Relaxed surfaces of K6PbSe4 (P63mc)

Miller indices refer to the conventional cell with roughly a = 10.7 Å, c = 8.0 Å. A slab's termination, or an adsorbate's site, needn't be the most stable one. Unless it was free, the lattice is the bulk crystal's, which may come from another functional.

A (10-10) slab (24 K, 4 Pb and 16 Se atoms), relaxed in r2SCAN:
44
Lattice="7.9875 0 0 0 10.7336 0 0 0 33.6077" pbc="T T F"
K 6.258 2.436 8.266
K 6.258 8.298 8.266
Pb 1.652 0 8.878
Se 5.314 5.367 9.073
Se 4.352 0 9.499
K 0.405 5.367 9.779
Se 0.752 2.127 10.474
Se 0.752 8.607 10.474
K 3.868 3.097 10.835
K 3.868 7.636 10.835
K 6.559 0 11.85
K 2.606 0 12.63
K 7.888 2.946 13.514
K 7.888 7.788 13.514
Se 4.675 2.41 13.917
Se 4.675 8.323 13.917
K 3.937 5.367 14.893
Se 0.436 0 15.241
Pb 5.509 0 15.347
Se 0.662 5.367 15.436
K 2.538 2.196 16.544
K 2.538 8.538 16.544
K 6.532 3.171 17.064
K 6.532 7.562 17.064
Se 4.656 0 18.172
Pb 1.516 5.367 18.261
Se 4.43 5.367 18.367
K 7.93 0 18.715
Se 0.681 2.956 19.691
Se 0.681 7.777 19.691
K 3.895 2.421 20.094
K 3.895 8.312 20.094
K 6.6 5.367 20.977
K 2.565 5.367 21.758
K 7.862 2.269 22.773
K 7.862 8.464 22.773
Se 4.746 3.24 23.134
Se 4.746 7.494 23.134
K 4.399 0 23.828
Se 0.358 5.367 24.109
Se 1.32 0 24.534
Pb 5.646 5.367 24.73
K 2.264 2.931 25.341
K 2.264 7.802 25.341

A (10-10) slab (24 K, 4 Pb and 16 Se atoms), relaxed in r2SCAN:
44
Lattice="7.9875 0 0 0 10.7336 0 0 0 33.0643" pbc="T T F"
K 3.031 5.367 8.002
K 7.83 2.534 8.673
K 7.83 8.2 8.673
Se 4.707 2.942 9.129
Se 4.707 7.791 9.129
K 3.825 0 9.837
Se 0.679 5.367 10.252
Pb 5.701 5.367 10.413
Se 0.589 0 10.47
K 2.609 3.156 11.69
K 2.609 7.577 11.69
K 6.481 2.142 12.17
K 6.481 8.591 12.17
Se 4.71 5.367 13.201
Pb 1.508 0 13.344
Se 4.394 0 13.541
K 7.957 5.367 13.778
Se 0.686 2.386 14.802
Se 0.686 8.348 14.802
K 3.915 3.007 15.208
K 3.915 7.727 15.208
K 6.564 0 16.058
K 2.57 0 17.006
K 7.909 3.007 17.856
K 7.909 7.727 17.856
Se 4.68 2.386 18.263
Se 4.68 8.348 18.263
K 3.964 5.367 19.286
Se 0.4 0 19.523
Pb 5.501 0 19.721
Se 0.716 5.367 19.864
K 2.487 2.142 20.894
K 2.487 8.591 20.894
K 6.603 3.156 21.374
K 6.603 7.577 21.374
Se 4.582 0 22.594
Pb 1.707 5.367 22.651
Se 4.673 5.367 22.812
K 7.818 0 23.228
Se 0.713 2.942 23.936
Se 0.713 7.791 23.936
K 3.837 2.534 24.392
K 3.837 8.2 24.392
K 7.025 5.367 25.062

A (11-20) slab (24 K, 4 Pb and 16 Se atoms), relaxed in r2SCAN with the first 12 atoms held:
44
Lattice="7.9875 0 0 0 18.5911 0 0 0 26.9386" pbc="T T F"
K 6.578 4.919 12.999
K 2.585 13.672 12.999
K 7.933 1.363 13.147
K 3.939 17.228 13.147
Se 0.7 7.596 13.209
Se 4.693 10.995 13.209
Se 4.693 1.7 13.73
Se 0.7 16.891 13.73
K 3.939 7.932 13.792
K 7.933 10.659 13.792
K 2.585 4.376 13.94
K 6.578 14.215 13.94
K 3.773 7.828 7.879
K 7.766 10.763 7.879
Se 0.632 7.774 8.458
Se 4.626 10.817 8.458
K 6.995 5.045 8.725
K 3.002 13.546 8.725
Se 4.595 6.077 10.69
Se 0.602 12.514 10.69
K 3.851 2.821 10.8
Pb 1.658 6.219 10.776
K 6.495 8.732 10.819
K 2.501 9.859 10.819
Pb 5.651 12.373 10.776
K 7.844 15.77 10.8
Se 0.719 3.451 10.903
Se 4.713 15.141 10.903
Se 4.713 5.845 16.035
Se 0.719 12.746 16.035
K 2.501 0.563 16.12
K 7.844 6.475 16.139
K 3.851 12.117 16.139
K 6.495 18.028 16.12
Pb 5.651 3.077 16.163
Se 0.602 3.218 16.248
Se 4.595 15.373 16.248
Pb 1.658 15.514 16.163
K 3.002 4.251 18.214
K 6.995 14.341 18.214
Se 4.626 1.522 18.481
Se 0.632 17.069 18.481
K 7.766 1.467 19.059
K 3.773 17.124 19.059

A (0001) slab (48 K, 8 Pb and 32 Se atoms), relaxed in r2SCAN with the first 38 atoms held:
88
Lattice="10.7336 0 0 0 18.5911 0 0 0 31.5349" pbc="T T F"
K 0 2.726 13.128
K 3.006 7.932 13.128
K 7.728 7.932 13.128
K 5.367 12.022 13.128
K 2.361 17.228 13.128
K 8.373 17.228 13.128
Se 0 6.197 13.682
Se 5.367 15.493 13.682
Se 2.944 1.7 13.882
Se 7.789 1.7 13.882
Se 5.367 5.896 13.882
Se 2.423 10.995 13.882
Se 8.311 10.995 13.882
Se 0 15.191 13.882
Pb 5.367 3.099 14.761
Pb 0 12.394 14.761
K 2.213 4.919 15.767
K 8.521 4.919 15.767
K 0 8.752 15.767
K 3.154 14.215 15.767
K 7.58 14.215 15.767
K 5.367 18.048 15.767
K 2.361 1.363 17.122
K 8.373 1.363 17.122
K 5.367 6.569 17.122
K 3.006 10.659 17.122
K 7.728 10.659 17.122
K 0 15.865 17.122
Se 5.367 3.099 17.675
Se 0 12.394 17.675
Se 0 3.4 17.876
Se 2.423 7.596 17.876
Se 8.311 7.596 17.876
Se 5.367 12.695 17.876
Se 2.944 16.891 17.876
Se 7.789 16.891 17.876
Pb 0 6.197 18.754
Pb 5.367 15.493 18.754
K 2.461 4.535 8.199
K 0.113 9.075 8.225
K 5.162 18.2 8.225
K 10.626 15.509 9.098
K 8.259 1.684 9.213
K 5.649 6.347 9.328
K 7.763 10.904 9.327
Se 5.1 2.937 9.495
Se 0.037 12.104 9.562
Se 2.627 7.475 9.677
K 3.052 10.767 9.687
Se 8.393 7.785 9.933
Se 7.827 17.197 9.869
Se 0.018 3.47 9.992
Se 2.821 16.807 9.953
Se 5.408 12.744 10.103
K 2.259 1.265 10.343
Pb 5.398 15.5 10.722
Pb 0.023 6.257 10.756
K 2.177 13.72 11.619
K 8.559 13.609 11.696
K 5.514 0.49 11.846
K 7.537 4.294 11.76
K 3.209 4.441 11.863
K 10.643 9.887 11.911
K 5.473 0.597 19.692
K 7.61 4.416 19.689
K 3.197 4.483 19.724
K 0.031 9.762 19.742
K 2.165 13.696 19.692
K 8.564 13.742 19.673
K 5.348 11.846 20.961
K 0.067 2.818 21.141
K 7.744 7.944 21.147
K 2.536 17.237 21.206
K 8.229 17.311 21.282
Se 3.126 1.782 21.444
Se 10.477 6.128 21.617
K 2.699 7.661 21.665
Se 8.458 11.181 21.678
Se 5.362 15.174 21.742
Se 7.615 1.905 21.782
Se 5.423 5.629 21.832
Se 2.256 11.129 21.752
Se 0.002 14.855 22.029
Pb 5.16 2.966 22.868
Pb 10.715 12.089 22.979
K 8.189 4.729 23.411
K 2.893 13.975 23.419
K 7.828 13.977 23.399

A (21-30) slab (36 K, 6 Pb and 24 Se atoms), relaxed in r2SCAN with the first 30 atoms held:
66
Lattice="7.9875 0 0 0 28.3983 0 0 0 29.0055" pbc="T T F"
Se 0.7 13.481 12.104
K 3.939 12.819 12.231
K 2.585 23.986 12.335
Se 0.7 27.286 12.445
Se 4.693 21.397 13.047
K 6.578 24.697 13.157
K 7.933 7.465 13.261
Se 4.693 6.804 13.389
Se 0.7 18.059 13.69
K 7.933 21.177 13.684
Se 0.499 4.057 13.917
Pb 5.572 4.057 13.917
K 6.578 15.391 13.989
K 3.939 18.5 14.199
K 2.585 1.548 14.4
K 6.578 0.481 14.605
K 7.933 11.927 14.807
K 2.585 15.036 15.016
Pb 1.578 26.37 15.088
Se 4.492 26.37 15.088
K 3.939 9.25 15.322
Se 4.693 12.368 15.316
Se 0.7 23.623 15.617
K 3.939 22.961 15.744
K 2.585 5.73 15.849
Se 0.7 9.029 15.958
Se 4.693 3.141 16.561
K 6.578 6.441 16.67
K 7.933 17.608 16.775
Se 4.693 16.946 16.902
K 7.771 20.136 7.865
K 3.007 23.019 8.153
K 3.772 17.25 8.419
Se 4.625 20.288 8.404
Se 0.646 17.316 9.013
K 6.974 14.696 9.724
K 7.84 25.594 9.79
Se 4.724 24.974 10.001
Se 0.616 22.396 10.298
Pb 5.661 22.252 10.391
K 2.504 19.802 10.921
K 6.5 18.699 11.138
K 7.792 1.854 11.441
Se 4.59 16.068 11.513
Pb 1.653 16.195 11.56
K 2.912 4.792 11.692
K 3.914 27.489 11.762
Se 4.655 2.146 11.88
Se 0.661 28.281 17.125
K 7.907 2.938 17.244
K 6.906 25.635 17.313
Pb 5.646 14.232 17.446
Se 0.597 14.359 17.492
K 3.798 0.174 17.565
K 2.506 11.728 17.868
K 6.498 10.624 18.085
Pb 1.668 8.175 18.614
Se 4.609 8.031 18.707
Se 0.73 5.453 19.005
K 3.846 4.833 19.215
K 2.98 15.731 19.281
Se 4.64 13.111 19.992
Se 0.631 10.139 20.602
K 7.766 13.177 20.587
K 7 7.408 20.853
K 3.777 10.291 21.141
